Relaxed structures from a DFT study of the gas-phase protolysis Al(CH3)3 + CH3CH(CH3)OH → Al(CH3CH(CH3)O)(CH3)2 + CH4

They can include metastable forms and fragments. Learned potentials proposed many of the starting structures.

The reactants' complex (1 Al, 6 C, 17 H and 1 O atoms, singlet), relaxed in ωB97X-D3(BJ):
25
pbc="F F F"
Al 0.876 1.117 -0.402
C -0.002 2.141 1.046
H 0.574 3.059 1.264
H -0.066 1.589 2.001
H -1.024 2.473 0.786
C 0.649 1.805 -2.239
H -0.4 2.058 -2.48
H 1.005 1.099 -3.011
H 1.224 2.738 -2.383
C 2.562 0.213 0.08
H 3.376 0.945 0.231
H 2.491 -0.363 1.021
H 2.905 -0.485 -0.705
C -2.123 -0.847 1.007
H -2.416 -1.415 1.903
H -2.132 0.224 1.254
H -2.878 -1.043 0.226
C -0.743 -1.281 0.543
H 0.004 -1.044 1.314
C -0.649 -2.75 0.165
H -1.367 -2.996 -0.634
H -0.88 -3.381 1.037
H 0.365 -2.993 -0.185
O -0.323 -0.471 -0.592
H -1.029 -0.392 -1.246
